Mg3Pd3As4 (P-43m)

Mg3Pd3As4 was built from Mg3Cu3As4 (P-43m; itself a randomly generated crystal) by replacing Cu by Pd.

How was it computed?
The geometry is from PBEsol (our DFT code, 420 eV cutoff) under symmetry constraints. Values from the machine-learned potential MACE-MPA-0 follow a separate relaxation.

Computing times, on virtual CPUs of a shared Intel Xeon (Granite Rapids) server
Method | k-points | One run
PBEsol (our DFT code) | 6×6×6 | 1.7 min on 1 CPU
revTPSS (VASP) | 6×6×6 | not given
MACE-MPA-0 | n/a | under 1 s on 1 CPU
One run is the wall time to compute the 10-atom cell from scratch, at fixed geometry with those k-points, plus any analysis of its bands, orbitals and charges, which differs between methods.

The density of states is a broadened average over interpolated bands, and can be 20% or more from the value at the Fermi level itself. PBEsol: This metal's shear constants change too much with the k-mesh or smearing to give.

What does the calculation predict?
Property | PBEsol | MACE-MPA-0
Formation energy (eV/atom) | −0.297 | −0.317
Volume per atom (Å³) | 20.85 | 21.55
Bulk modulus (GPa) | 80 | n/a
Density of states at E_F (states/eV per atom) | 0.54 | n/a

It has no band gap in PBEsol, and the states at the Fermi level are mainly As p and Pd d. With 8×8×8 k-points in place of 6×6×6, PBEsol gives a density of states at E_F of 0.47 states/eV per atom.

What is known of its stability?
At 0 K, PBEsol finds no imaginary vibration at the zone centre, though MACE-MPA-0 finds it unstable against strain.

Where are the atoms?
The crystal is cubic, P-43m (No. 215), with a = 5.930 Å. Its sites are Mg 3d (0, 0, 1/2); Pd 3c (0, 1/2, 1/2); As 4e (0.297, 0.297, 0.297).